Relaxed structures: amorphous SiO2/HfO2 with an oxide layer of 75% Li and 25% Ti

Each slab has the added oxide between SiO2 below and HfO2 above. Learned potentials melted, quenched and relaxed it. DFT then relaxed only its middle, for up to 12 steps.

A slab (Hf24Li6O103Si24Ti2), relaxed in r2SCAN:
159
Lattice="10.5 0 0 0 10.5 0 0 0 28" pbc="T T F"
O 8.869 8.301 5.378
O 10.175 5.834 5.499
O 0.759 0.532 5.636
O 6.502 7.397 5.625
O 6.655 10.052 5.628
O 0.396 3.266 5.681
O 6.299 2.237 5.765
O 8.28 4 5.78
O 0.887 8.255 5.94
Si 7.415 8.677 6.023
Si 10.03 7.358 6.066
Si 9.808 4.388 6.174
O 5.803 4.938 6.177
Si 6.811 3.659 6.371
Si 0.844 1.93 6.486
Si 6.358 0.833 6.609
Si 0.954 9.727 6.621
Si 6.037 6.415 6.821
O 2.39 1.992 7.049
O 4.859 0.7 7.326
O 2.43 9.941 7.289
O 7.738 0.859 7.508
O 4.779 7.23 7.463
O 9.678 7.114 7.629
O 10.159 9.803 7.643
O 10.222 1.77 7.686
O 7.6 8.695 7.665
Si 3.263 0.778 7.76
O 9.866 4.404 7.789
O 6.827 3.411 7.968
O 7.197 6.24 7.979
Si 9.21 0.554 8.155
Si 8.287 7.394 8.398
O 2.878 5.903 8.53
O 4.265 3.652 8.787
Si 3.914 7.117 8.806
O 1.582 3.753 9.183
Li 8.007 4.601 9.18
O 3.081 8.439 9.229
O 3.072 0.973 9.343
Si 0.037 4.298 9.283
Si 5.811 3.398 9.373
Si 2.992 4.498 9.352
O 9.086 0.016 9.673
O 8.582 7.87 9.899
O 9.65 3.095 10.001
O 10.261 5.615 10.075
O 4.775 6.808 10.145
O 0.637 8.695 10.141
O 6.489 4.533 10.228
O 5.715 2.049 10.359
Si 9.565 9.105 10.357
Si 2.187 8.631 10.57
Si 2.489 1.054 10.844
O 0.973 1.52 11.003
O 3.225 4.879 10.954
Si 10.124 2.359 11.375
Si 3.852 6.33 11.408
O 2.61 9.994 11.377
O 2.596 7.391 11.571
O 3.453 2.037 11.703
Li 10.268 6.174 11.751
O 8.949 1.394 11.874
Si 5.104 1.855 11.891
Li 6.355 5.019 11.94
O 9.4 9.247 11.928
O 10.473 3.498 12.49
O 4.781 6.157 12.679
Si 9.083 0.076 12.837
O 5.257 0.577 12.824
O 5.511 3.219 12.784
Li 3.713 9.891 13.2
O 8.003 3.61 13.327
Li 3.561 3.858 13.253
O 9.496 5.765 13.44
O 7.708 10.249 13.532
Si 9.524 4.135 13.667
O 10.341 0.374 13.757
Si 6.592 3.294 14.062
O 7.009 7.17 14.429
O 2.373 9.852 14.596
Hf 5.019 6.567 14.697
O 5.001 8.8 14.657
O 3.643 4.79 14.833
Ti 8.72 6.93 14.769
Hf 6.3 10.492 14.84
O 6.274 4.629 14.938
O 6.485 2.034 15.009
O 9.762 8.339 15.01
O 10.034 3.803 15.13
Hf 0.547 9.904 15.315
O 3.294 7.155 15.613
Hf 3.488 9.1 16.075
O 7.704 10.219 16.272
O 4.726 0.312 16.366
O 0.56 0.965 16.444
O 8.616 6.061 16.42
Hf 2.89 5.147 16.596
O 1.04 6.029 16.713
O 5.155 6.052 16.774
Hf 6.385 4.349 16.996
O 1.604 8.838 17.013
O 1.777 3.537 17.103
Hf 10.192 4.367 17.056
O 8.148 3.722 17.364
O 4.961 3.145 17.562
O 4.243 8.594 17.975
Hf 4.793 1.262 18.11
O 9.632 8.296 18.128
Hf 8.196 9.918 18.09
Hf 1.051 1.693 18.165
Hf 0.978 7.376 18.196
Hf 8.246 6.788 18.281
O 6.925 8.249 18.254
Ti 4.891 7.081 18.412
O 10.274 3.113 18.567
O 3.125 6.141 18.55
O 2.944 0.792 18.67
O 6.545 5.622 18.74
O 9.913 0.415 18.776
O 6.563 0.517 18.753
O 10.037 5.8 18.751
Li 8.54 2.827 18.937
O 4.771 1.746 20.383
O 8.276 1.75 20.387
O 1.268 1.751 20.384
O 1.271 7.001 20.396
O 4.773 6.997 20.392
O 8.279 6.999 20.391
O 1.275 4.474 20.591
O 4.771 4.47 20.581
O 8.276 4.473 20.586
O 1.275 9.721 20.583
O 4.776 9.719 20.578
O 8.28 9.722 20.581
Hf 3.026 0.336 20.863
Hf 6.527 0.337 20.866
Hf 10.027 0.341 20.869
Hf 3.024 5.588 20.879
Hf 6.524 5.587 20.872
Hf 10.025 5.59 20.88
Hf 1.273 2.999 21.974
Hf 4.772 2.999 21.969
Hf 8.274 3.001 21.973
Hf 1.276 8.255 21.978
Hf 4.777 8.253 21.973
Hf 8.278 8.253 21.974
O 3.021 1.705 22.334
O 6.523 1.706 22.339
O 10.023 1.708 22.344
O 3.026 6.96 22.35
O 6.529 6.957 22.344
O 3.025 4.147 22.406
O 6.52 4.147 22.396
O 10.023 4.15 22.406
O 10.025 6.96 22.354
O 3.029 9.402 22.397
O 6.527 9.399 22.395
O 10.027 9.404 22.401

A slab (Hf24Li6O103Si24Ti2), relaxed in r2SCAN:
159
Lattice="10.5 0 0 0 10.5 0 0 0 28" pbc="T T F"
O 4.819 0.511 5.348
O 2.461 5.691 5.512
O 5.513 8.206 5.5
O 1.726 8.403 5.615
O 7.354 10.024 5.616
O 10.147 10.12 5.588
O 2.208 0.648 5.676
O 3.628 3.132 5.702
O 5.112 5.533 5.689
O 7.657 6.452 5.653
O 10.402 6.494 5.882
Si 5.764 9.775 5.944
Si 3.611 1.467 6.025
Si 3.704 4.766 6.115
Si 6.106 6.777 6.092
Si 1.471 6.856 6.15
Si 1.202 9.896 6.095
Si 8.765 9.824 6.433
Si 8.962 6.721 6.624
O 8.879 8.307 7.029
O 8.666 0.412 7.622
O 3.866 1.414 7.625
O 5.441 9.821 7.551
O 3.632 4.993 7.735
O 6.324 6.992 7.697
O 1.096 9.805 7.699
O 8.414 3.063 7.77
O 1.766 6.825 7.759
O 8.94 5.704 7.904
Si 5.03 0.634 8.442
Si 7.987 1.631 8.419
O 6.371 1.542 8.492
Si 3.048 6.274 8.58
Si 8.961 4.293 8.7
O 4.09 7.516 8.778
O 0.854 1.477 9.098
O 0.04 3.918 9.061
Si 5.661 7.235 9.137
Si 1.049 10.375 9.215
O 8.825 1.767 9.817
Si 10.375 2.461 9.901
O 6.279 8.5 9.896
O 4.739 0.54 9.982
O 8.107 4.465 10.035
O 5.815 5.879 10.021
O 2.556 5.743 10.072
O 10.336 9.767 10.095
O 2.385 10.14 10.095
Li 4.038 3.503 10.605
Si 6.699 4.73 10.809
Si 3.399 0.62 10.908
O 0.728 7.459 10.873
O 5.859 3.407 11.007
O 8.607 8.054 10.995
Li 6.204 1.455 11.135
O 2.96 2.108 11.218
Si 10.134 8.6 11.219
Si 7.182 8.867 11.197
Si 1.637 6.226 11.373
O 10.416 2.453 11.505
O 7.334 10.414 11.485
Li 8.9 0.909 11.764
O 0.667 5.089 11.998
O 7.312 5.452 12.163
O 4.09 10.437 12.212
O 6.516 8.085 12.495
O 2.623 6.706 12.582
O 10.14 9.091 12.747
Li 2.615 2.692 12.987
Hf 10.087 3.781 13.015
Si 6.537 6.544 13.097
O 5.047 5.974 13.178
Li 8.814 7.926 13.457
O 2.079 9.611 13.524
O 8.469 2.393 13.733
Si 3.406 10.441 13.664
Si 3.543 6.044 13.756
O 2.976 4.551 14.043
O 0.852 2.807 14.147
O 3.297 1.42 14.325
O 7.425 6.795 14.4
Li 6.343 9.617 14.48
Hf 0.657 9.039 14.726
O 4.433 9.74 14.727
O 6.348 1.032 14.786
Si 7.173 2.443 14.798
O 9.569 4.54 14.796
O 10.003 7.481 14.859
O 6.11 3.631 14.984
O 10.075 0.069 15.15
O 3.683 7.003 15.079
Hf 9.928 1.912 15.588
Ti 2.214 3.675 15.572
Hf 8.862 6.084 15.683
Hf 4.617 1.223 15.98
Ti 4.141 8.448 16.117
O 8.071 2.478 16.203
O 3.766 3.068 16.343
O 6.007 8.677 16.389
O 2.017 8.83 16.355
O 1.85 5.093 16.512
O 1.062 2.442 16.64
O 7.259 5.334 16.83
Hf 5.645 4.089 17.031
O 5.867 2.062 17.337
O 3.923 10.361 17.265
O 9.623 6.242 17.509
O 9.49 1.131 17.654
O 4.335 5.247 17.899
O 4.16 8.075 18.05
Hf 7.719 1.952 18.313
Hf 2.402 9.195 18.326
Hf 2.495 5.528 18.397
Hf 6.057 8.835 18.36
Hf 0.461 2.173 18.54
O 9.306 3.49 18.618
Hf 8.307 5.332 18.582
O 6.844 0.156 18.904
O 1.41 0.343 18.932
O 6.77 3.811 18.879
O 6.96 7.223 18.949
O 1.702 7.345 18.899
O 1.57 3.84 18.984
O 2.878 2.029 20.595
O 8.131 2.03 20.612
O 2.874 5.528 20.594
O 8.126 5.533 20.612
O 2.88 9.042 20.596
O 8.135 9.039 20.613
O 0.349 2.029 20.799
O 5.605 2.032 20.805
O 0.346 5.528 20.795
O 5.6 5.533 20.798
O 0.352 9.031 20.8
O 5.606 9.034 20.804
Hf 1.466 0.281 21.081
Hf 6.72 0.283 21.098
Hf 1.462 3.779 21.078
Hf 6.716 3.782 21.094
Hf 1.461 7.28 21.077
Hf 6.715 7.282 21.095
Hf 4.125 2.031 22.185
Hf 9.383 2.027 22.195
Hf 4.124 5.531 22.183
Hf 9.38 5.527 22.194
Hf 4.128 9.034 22.183
Hf 9.385 9.029 22.195
O 2.832 7.283 22.546
O 0.032 0.279 22.615
O 2.835 0.286 22.556
O 5.275 0.281 22.617
O 8.089 0.282 22.574
O 0.028 3.778 22.613
O 2.831 3.783 22.552
O 5.271 3.784 22.612
O 8.085 3.781 22.568
O 0.028 7.276 22.61
O 5.271 7.282 22.614
O 8.086 7.282 22.569

A slab (Hf24Li6O103Si24Ti2), relaxed in r2SCAN:
159
Lattice="10.5 0 0 0 10.5 0 0 0 28" pbc="T T F"
O 3.666 2.724 5.437
O 3.032 5.545 5.361
O 1.016 7.548 5.395
O 10.329 9.98 5.586
O 8.821 7.913 5.662
O 4.324 0.111 5.822
O 6.169 8.656 5.786
O 1.853 0.997 5.969
O 6.963 6.157 6.026
Si 2.386 6.914 6.043
O 3.54 8.05 6.023
O 9.912 2.078 6.082
Si 3.625 4.202 6.127
Si 10.304 8.427 6.064
Si 3.38 1.358 6.289
Si 7.364 7.682 6.329
Si 0.332 0.782 6.404
Si 4.714 9.126 6.367
O 7.902 3.769 6.514
O 5.187 4.408 6.495
O 10.488 4.592 6.806
Si 9.413 3.357 6.949
Si 6.7 4.818 6.872
O 2.556 3.998 7.35
O 1.871 6.428 7.526
O 10.494 8.426 7.694
Si 1.29 4.928 7.762
O 3.558 1.579 7.896
O 7.48 7.823 7.929
O 0.295 0.471 8.008
O 4.841 9.188 7.968
O 9.469 2.91 8.51
O 6.757 5.049 8.483
Si 10.331 9.633 8.783
O 4.723 3.605 9.11
Si 4.158 2.104 9.313
O 0.871 4.537 9.274
Si 7.708 8.37 9.421
O 8.839 9.538 9.385
Si 5.065 9.798 9.446
O 5.268 0.919 9.582
Si 5.593 4.905 9.605
O 4.511 6.123 9.637
Si 10.129 3.609 9.798
O 0.875 9.33 9.994
O 6.418 9.128 10.055
O 8.036 7.084 10.322
O 3.821 9.387 10.379
O 9.076 4.593 10.507
O 2.028 6.928 10.513
O 3.124 2.186 10.58
O 0.031 2.356 10.708
Si 3.471 6.267 10.912
Li 2.11 0.26 10.959
O 6.517 4.981 10.974
Si 8.015 5.658 11.082
Si 1.177 8.172 11.134
O 3.333 4.773 11.454
O 10.28 7.79 11.831
Si 3.136 3.23 11.967
O 4.192 7.282 11.969
Si 3.822 8.877 12.003
O 2.179 8.931 12.16
Li 6.378 10.363 12.187
Si 0.44 2.092 12.271
O 1.135 0.686 12.512
O 1.587 3.221 12.517
O 8.539 5.92 12.613
O 4.705 9.896 12.785
O 4.322 2.833 12.92
O 9.532 2.217 13.101
Si 9.876 6.845 13.128
O 0.65 5.893 13.325
O 7.573 0.303 13.364
Li 8.839 4.028 13.571
Li 4.42 1.057 13.754
Si 8.799 1.015 14.067
Li 8.315 9.203 14.343
O 9.887 10.35 14.333
Li 4.429 4.176 14.373
O 9.455 7.668 14.425
Hf 1.412 10.351 14.524
O 2.839 1.193 14.726
O 2.567 8.755 14.721
O 2.648 4.168 14.897
Ti 1.039 4.999 14.925
O 9.958 4.103 14.954
O 8.428 1.714 15.48
O 0.824 1.384 16.146
O 0.922 6.472 16.12
Hf 2.673 2.498 16.228
O 5.005 4.282 16.289
O 4.59 6.923 16.357
O 7.971 9.261 16.37
O 4.639 1.848 16.524
O 7.892 6.756 16.455
O 0.878 9.242 16.46
O 4.652 9.431 16.545
Hf 9.727 2.861 16.637
O 7.827 3.86 16.65
Hf 9.7 7.879 16.576
Hf 2.955 8.187 16.578
O 1.068 3.847 16.747
Hf 6.259 7.971 16.92
Ti 6.163 3.006 16.972
Hf 0.936 0.149 17.938
Hf 4.529 0.332 17.946
Hf 4.444 5.439 17.911
Hf 8.054 0.046 17.978
O 2.66 1.293 17.958
O 6.491 1.337 17.965
O 9.644 1.292 18.044
Hf 1.099 5.389 18.031
Hf 8.016 5.409 17.991
O 2.705 6.624 18.006
O 9.802 6.54 18.09
O 6.222 6.54 18.327
O 9.686 4.047 18.415
O 2.89 4.118 18.419
O 9.712 9.223 18.392
O 2.748 9.338 18.35
O 6.131 4.005 18.503
O 6.326 9.296 18.471
O 0.998 5.201 20.093
O 4.507 5.2 20.089
O 8.004 5.2 20.093
O 8.012 10.45 20.097
O 1.002 10.454 20.093
O 4.509 10.455 20.088
O 1.002 2.676 20.282
O 4.505 2.679 20.282
O 8.003 2.672 20.282
O 1.006 7.929 20.284
O 4.51 7.93 20.273
O 8.012 7.925 20.284
Hf 2.753 3.797 20.575
Hf 6.256 3.797 20.576
Hf 9.752 3.795 20.575
Hf 2.759 9.048 20.571
Hf 6.263 9.048 20.571
Hf 9.759 9.048 20.582
Hf 1.004 1.212 21.674
Hf 4.506 1.213 21.671
Hf 8.005 1.212 21.677
Hf 1.003 6.462 21.673
Hf 4.506 6.465 21.666
Hf 8.005 6.46 21.675
O 2.754 5.176 22.039
O 6.256 5.175 22.045
O 9.753 5.171 22.045
O 2.761 10.424 22.038
O 6.257 10.425 22.04
O 2.754 2.365 22.102
O 6.254 2.366 22.106
O 9.753 2.364 22.102
O 2.76 7.615 22.096
O 6.254 7.616 22.096
O 9.756 7.613 22.109
O 9.76 10.423 22.054

A slab (Hf24Li6O103Si24Ti2), relaxed in r2SCAN:
159
Lattice="10.5 0 0 0 10.5 0 0 0 28" pbc="T T F"
O 9.397 2.346 5.296
O 0.727 4.237 5.329
O 8.346 4.826 5.303
Si 9.644 3.925 5.697
O 1.41 1.772 5.765
O 10.32 10.194 5.786
O 6.551 6.678 5.909
O 3.377 3.662 5.973
Si 10.37 1.303 6.082
Si 1.814 3.294 6.176
O 2.364 9.515 6.29
Si 7.235 5.285 6.419
O 4.699 8.564 6.515
O 6.019 4.172 6.564
Si 0.819 9.331 6.741
O 4.219 6.012 6.834
Si 5.361 7.169 6.901
Si 4.443 4.417 6.957
O 0.429 7.787 7.07
O 9.6 4.135 7.284
Si 3.451 9.07 7.419
O 9.992 1.498 7.663
O 1.483 3.366 7.774
O 7.773 5.666 7.929
O 0.869 9.965 8.241
O 2.749 7.837 8.256
Si 0.24 4.218 8.403
Si 1.226 7.245 8.418
O 5.928 7.349 8.429
O 4.053 10.207 8.422
O 4.112 3.984 8.481
O 0.948 5.666 8.514
Si 10.428 0.563 8.916
Si 7.211 6.611 9.127
O 9.076 0.07 9.666
Si 4.869 0.241 9.693
O 6.491 0.205 9.665
O 4.371 1.756 9.806
O 10.07 3.787 9.786
O 8.273 7.652 9.839
Si 3.921 3.271 9.895
O 0.889 7.76 9.915
O 0.861 1.337 9.96
O 6.827 5.622 10.359
O 2.414 3.359 10.526
Si 7.745 0.488 10.729
O 4.182 9.887 10.875
O 8.417 2.027 11.001
O 4.9 3.955 10.964
Si 1.502 2.173 11.155
Si 9.42 3.256 11.165
Si 8.553 8.135 11.396
Si 1.096 7.872 11.5
O 8.017 9.628 11.709
O 8.744 4.543 11.881
Si 7.425 5.498 11.861
O 2.394 1.177 12.017
O 10.066 8.091 11.987
O 2.005 9.11 12.016
O 6.548 0.995 12.109
O 0.253 2.798 12.074
Si 3.159 10.247 12.07
O 1.674 6.517 12.204
O 7.782 7.014 12.336
Si 4.956 4.081 12.551
O 6.368 4.821 12.891
O 3.735 4.979 13.048
O 4.22 0.008 13.273
Si 5.452 1.089 13.275
O 4.828 2.654 13.333
Si 2.71 6.164 13.442
Li 7.887 0.558 13.656
O 3.508 7.523 13.81
Li 10.481 5.77 14.229
O 9.335 1.256 14.645
O 6.208 0.848 14.657
Ti 0.014 2.607 14.682
O 1.872 5.591 14.682
O 1.824 2.251 14.834
Li 3.538 3.075 14.938
O 9.554 4.126 14.859
O 2.154 10.002 14.866
Li 7.782 3.224 15.144
Li 0.28 8.647 15.092
O 9.524 7.128 15.19
Li 7.912 8.115 15.15
Ti 3.109 8.594 15.271
O 1.589 7.803 16.194
O 4.391 9.572 16.219
Hf 1.988 0.893 16.445
O 4.015 4.537 16.393
O 7.231 4.597 16.385
O 7.594 9.805 16.406
O 3.975 1.734 16.48
O 0.303 10.074 16.539
O 7.454 1.931 16.611
O 0.187 2.193 16.615
Hf 8.989 5.828 16.584
O 4.04 7.122 16.595
O 7.203 7.123 16.566
Hf 5.78 0.57 16.701
Hf 2.308 5.841 16.773
Hf 9.12 0.648 16.932
O 0.425 5.182 16.898
Hf 5.641 5.784 17
Hf 3.926 3.137 18.038
Hf 0.622 8.612 18.023
O 2.374 9.735 18.009
Hf 7.389 3.26 18.115
Hf 7.543 8.507 18.068
Hf 4.065 8.556 18.121
Hf 0.411 3.52 18.171
O 2.303 4.407 18.288
O 9.045 4.393 18.255
O 9.296 7.143 18.255
O 5.793 9.666 18.282
O 2.126 1.912 18.381
O 5.636 4.381 18.42
O 9.227 9.659 18.386
O 5.663 1.829 18.466
O 2.184 7.145 18.54
O 9.142 1.868 18.579
O 5.681 7.095 18.585
O 0.442 3.003 20.177
O 3.948 2.999 20.175
O 7.448 3.001 20.176
O 0.441 8.255 20.189
O 3.947 8.251 20.187
O 7.449 8.253 20.188
O 0.449 0.475 20.375
O 3.949 0.472 20.372
O 7.45 0.473 20.375
O 0.45 5.728 20.383
O 3.95 5.726 20.379
O 7.452 5.726 20.38
Hf 2.199 1.588 20.658
Hf 5.701 1.587 20.658
Hf 9.199 1.591 20.661
Hf 2.2 6.841 20.672
Hf 5.702 6.84 20.672
Hf 9.2 6.844 20.675
Hf 0.45 4.252 21.764
Hf 3.95 4.25 21.761
Hf 7.451 4.25 21.763
Hf 0.449 9.508 21.771
Hf 3.95 9.506 21.767
Hf 7.45 9.505 21.77
O 2.199 2.958 22.129
O 5.7 2.957 22.13
O 9.198 2.958 22.136
O 2.197 8.211 22.142
O 5.699 8.21 22.144
O 2.201 0.153 22.189
O 5.699 0.153 22.19
O 9.2 0.155 22.192
O 2.203 5.398 22.195
O 5.7 5.397 22.194
O 9.201 5.399 22.196
O 9.197 8.212 22.15

A slab (Hf24Li6O103Si24Ti2), relaxed in r2SCAN:
159
Lattice="10.5 0 0 0 10.5 0 0 0 28" pbc="T T F"
O 9.19 0.723 5.441
O 6.332 1.3 5.421
O 3.861 0.31 5.584
O 1.359 10.039 5.667
O 3.289 8.157 5.848
O 3.444 5.372 6
Si 7.74 1.018 6.195
Si 2.856 9.693 6.23
Si 10.483 0.13 6.313
Si 4.929 1.329 6.275
O 4.402 2.863 6.355
Si 3.821 6.833 6.627
O 5.456 6.79 6.644
O 7.414 4.981 6.914
O 1.947 3.514 7
Si 3.469 4.04 6.95
O 8.003 7.577 7.01
O 7.447 10.14 6.977
O 9.841 3.925 7.148
O 0.426 1.409 7.183
O 7.867 2.301 7.182
O 9.927 9.384 7.186
Si 6.879 6.454 7.339
Si 0.567 2.962 7.574
Si 8.284 3.799 7.61
Si 8.409 9.022 7.615
O 5.157 0.792 7.808
O 3.045 9.826 7.86
O 3.082 6.84 8.105
O 3.98 4.497 8.455
O 5.314 8.679 8.628
Si 4.472 10.071 8.634
O 6.716 6.516 8.958
Li 1.628 7.238 9.055
O 0.556 2.949 9.192
O 8.104 3.951 9.201
O 8.279 9.181 9.207
Si 3.693 5.559 9.633
Si 5.787 7.577 9.72
O 4.152 0.159 10.076
O 4.515 6.819 10.238
O 2.2 5.813 10.339
O 8.963 1.904 10.435
Si 0.078 2.198 10.586
Si 7.937 3.164 10.597
O 0.922 0.826 10.774
O 6.401 2.641 10.808
O 4.323 4.465 10.776
Si 8.119 8.768 10.77
O 6.588 8.212 10.947
O 9.134 7.502 10.988
Si 4.101 0.513 11.631
Si 5.11 3.359 11.56
O 0.645 8.901 11.819
O 4.119 2.101 11.916
O 8.322 9.89 11.857
O 0.141 2.981 12.044
O 8.352 3.973 11.957
Si 2.181 6.094 11.962
Li 6.928 0.539 12.091
Si 1.144 10.416 12.126
Si 10.171 7.655 12.222
O 0.635 6.374 12.303
O 2.79 10.27 12.277
O 3.164 7.287 12.412
O 5.208 10.219 12.448
O 5.723 3.963 12.921
O 2.516 4.805 12.884
Si 9.345 3.231 13.069
Li 9.319 10.429 13.311
O 0.535 0.506 13.435
Hf 4.06 8.695 13.463
O 8.509 1.877 13.567
O 9.426 7.73 13.636
Si 5.911 4.872 14.242
O 5.83 8.352 14.254
Si 3.021 4.922 14.401
O 7.142 5.883 14.35
O 9.685 3.993 14.482
O 4.486 5.652 14.45
Hf 7.657 7.825 14.61
O 5.776 1.031 14.805
O 2.605 8.711 14.75
Li 1.229 1.181 14.957
O 3.184 3.396 14.973
Li 1.286 7.308 15.039
O 8.572 9.833 14.989
Hf 7.643 1.075 15.231
Ti 4.306 1.922 15.385
O 6.011 3.706 15.403
O 3.099 0.665 15.534
O 2.074 5.545 15.544
O 0.433 0.336 16.487
O 8.208 2.563 16.525
Hf 9.643 4.009 16.532
O 8.137 7.811 16.564
O 0.905 3.081 16.718
Hf 2.498 9.47 16.675
O 0.753 8.242 16.754
O 4.138 8.368 16.894
Hf 9.474 9.539 17.019
O 4.381 2.567 17.095
O 7.62 0.156 17.152
Hf 2.752 4.046 17.151
Ti 6.021 3.935 17.262
O 7.497 5.023 17.436
O 4.69 5.151 17.47
O 9.96 5.702 17.569
O 2.468 0.342 18.187
Hf 0.883 1.5 18.247
O 2.398 5.702 18.222
Hf 7.919 6.792 18.261
Hf 0.843 6.965 18.341
Hf 4.194 7.033 18.269
Hf 8.084 1.625 18.417
Li 3.876 1.499 18.635
O 9.677 0.306 18.65
O 6.377 2.828 18.727
O 9.617 2.951 18.688
O 6.134 7.591 18.73
O 2.408 2.955 18.802
O 9.522 8.083 18.77
O 2.507 8.163 18.824
O 0.839 1.669 20.443
O 4.335 1.67 20.444
O 7.838 1.669 20.444
O 0.839 6.92 20.447
O 4.336 6.919 20.448
O 7.835 6.921 20.448
O 0.836 4.191 20.636
O 4.337 4.191 20.64
O 7.837 4.191 20.638
O 0.836 9.441 20.638
O 4.34 9.443 20.637
O 7.836 9.441 20.641
Hf 2.586 3.073 20.928
Hf 6.086 3.074 20.928
Hf 9.587 3.073 20.928
Hf 2.588 8.323 20.931
Hf 6.085 8.322 20.934
Hf 9.587 8.323 20.932
Hf 0.837 0.408 22.024
Hf 4.338 0.408 22.026
Hf 7.837 0.406 22.027
Hf 0.837 5.656 22.026
Hf 4.336 5.657 22.029
Hf 7.837 5.657 22.027
O 2.585 1.697 22.401
O 6.088 1.691 22.396
O 9.586 1.693 22.397
O 2.587 6.947 22.404
O 6.084 6.942 22.403
O 9.587 6.944 22.401
O 2.584 4.506 22.455
O 6.088 4.502 22.457
O 9.587 4.504 22.456
O 2.588 9.757 22.454
O 6.086 9.751 22.462
O 9.588 9.753 22.459

A slab (Hf24Li6O103Si24Ti2), relaxed in r2SCAN:
159
Lattice="10.5 0 0 0 10.5 0 0 0 28" pbc="T T F"
O 3.067 4.83 5.473
O 4.667 7.1 5.542
O 5.625 4.54 5.593
O 2.52 8.545 5.669
O 5.421 1.825 5.854
O 1.335 2.779 5.883
O 0.708 10.421 5.926
Si 4.436 5.567 5.987
O 0.04 7.7 6.003
O 4.965 9.688 5.986
O 9.241 5.176 6.114
Si 4.02 8.399 6.278
O 3.071 0.876 6.375
O 7.597 3.036 6.352
Si 1.106 8.886 6.386
Si 1.522 1.25 6.489
Si 5.995 3.208 6.458
Si 2.011 4.146 6.515
Si 4.64 0.647 6.62
Si 10.241 6.297 6.781
O 1.077 5.396 6.969
Si 8.636 4.002 7.083
O 4.352 5.691 7.608
O 9.753 3.099 7.824
O 2.792 3.655 7.869
O 3.855 8.33 7.907
O 1.115 1.322 8.034
O 5.402 3.393 7.982
O 1.316 8.785 8.013
O 5.012 0.699 8.204
O 7.817 4.798 8.239
O 9.558 6.74 8.201
Si 4.153 4.334 8.467
Si 10.461 2.067 8.842
Si 2.661 8.774 8.93
Si 8.626 5.834 9.169
O 9.362 1.079 9.516
O 7.513 6.953 9.62
Si 4.943 10.46 9.624
O 5.953 9.178 9.722
Li 0.152 8.285 9.762
O 3.347 9.985 9.787
O 2.089 7.686 9.983
O 0.727 2.847 10.054
O 4.176 4.452 10.055
O 9.371 5.209 10.422
O 4.97 6.878 10.43
Si 6.324 7.737 10.367
O 5.334 1.075 10.682
O 0.427 9.874 10.737
Si 9.705 0.348 10.96
Si 4.315 5.598 11.201
Si 1.956 7.295 11.601
O 8.424 10.06 11.569
Si 0.706 2.76 11.674
O 2.826 5.933 11.707
O 0.391 6.829 11.748
Li 2.027 10.133 11.671
O 6.87 7.929 11.903
O 10.052 1.613 12.004
Si 9.911 5.518 11.967
Si 5.891 1.289 12.207
O 7.282 2.084 12.266
O 2.114 2.24 12.282
O 0.349 4.197 12.325
O 5.196 5.257 12.493
O 2.449 8.511 12.471
Si 7.393 9.32 12.582
O 6.078 10.238 12.743
O 4.666 1.994 12.948
O 8.763 5.721 13.018
Li 6.961 6.242 13.015
Si 3.213 2.34 13.536
Ti 8.423 1.792 13.797
Li 3.349 8.427 14.019
O 8.073 8.933 13.978
O 3.269 3.858 14.098
Ti 4.489 5.283 14.32
O 9.684 0.447 14.522
O 9.222 3.172 14.454
O 2.767 1.284 14.641
Li 8.141 4.758 14.572
O 3.309 6.597 14.596
Li 0.549 3.781 14.745
O 6.966 1.402 14.802
O 6.218 5.884 14.772
Si 9.176 9.477 15.07
O 10.214 8.287 15.452
O 1.028 2.763 16.343
O 4.466 5.138 16.418
O 1.042 5.632 16.423
O 8.47 10.139 16.428
O 4.565 0.026 16.516
O 4.606 2.543 16.451
O 8.266 5.17 16.492
O 1.114 0.162 16.587
O 4.659 7.723 16.554
O 7.937 7.667 16.589
Hf 2.855 1.382 16.668
Hf 6.248 1.398 16.692
Hf 2.939 6.513 16.664
Hf 9.95 1.454 16.818
O 8.13 2.286 16.834
Hf 6.312 6.532 16.768
Hf 9.718 6.667 16.767
O 2.544 8.147 17.755
Hf 4.569 3.88 18.047
Hf 1.089 4.089 17.985
Hf 4.568 9.209 17.99
Hf 8.118 3.886 18.075
Hf 8.003 9.103 18.117
Hf 1.03 9.418 18.112
O 2.778 2.862 18.186
O 9.928 8.112 18.181
O 6.288 2.836 18.282
O 9.969 2.905 18.321
O 6.437 0.086 18.36
O 6.327 5.342 18.42
O 2.869 5.424 18.441
O 6.278 8.065 18.373
O 2.866 0.109 18.5
O 9.846 0.221 18.518
O 9.879 5.438 18.492
O 1.108 4.269 20.154
O 4.605 4.267 20.156
O 8.105 4.268 20.154
O 1.107 9.519 20.152
O 4.605 9.517 20.154
O 8.107 9.518 20.151
O 1.108 1.546 20.347
O 4.607 1.545 20.348
O 8.106 1.544 20.346
O 1.108 6.795 20.348
O 8.108 6.794 20.347
O 4.607 6.793 20.351
Hf 2.857 0.432 20.637
Hf 6.356 0.431 20.636
Hf 9.857 0.432 20.636
Hf 2.856 5.681 20.639
Hf 6.357 5.681 20.639
Hf 9.857 5.681 20.638
Hf 1.108 3.017 21.737
Hf 4.607 3.016 21.738
Hf 8.107 3.016 21.737
Hf 1.107 8.268 21.737
Hf 4.608 8.267 21.738
Hf 8.108 8.267 21.735
O 2.854 4.311 22.114
O 6.356 4.312 22.113
O 9.857 4.31 22.11
O 2.855 9.562 22.111
O 6.358 9.562 22.11
O 9.855 9.561 22.108
O 2.858 1.869 22.162
O 6.357 1.871 22.161
O 9.856 1.869 22.16
O 2.857 7.12 22.163
O 6.358 7.122 22.161
O 9.857 7.12 22.162
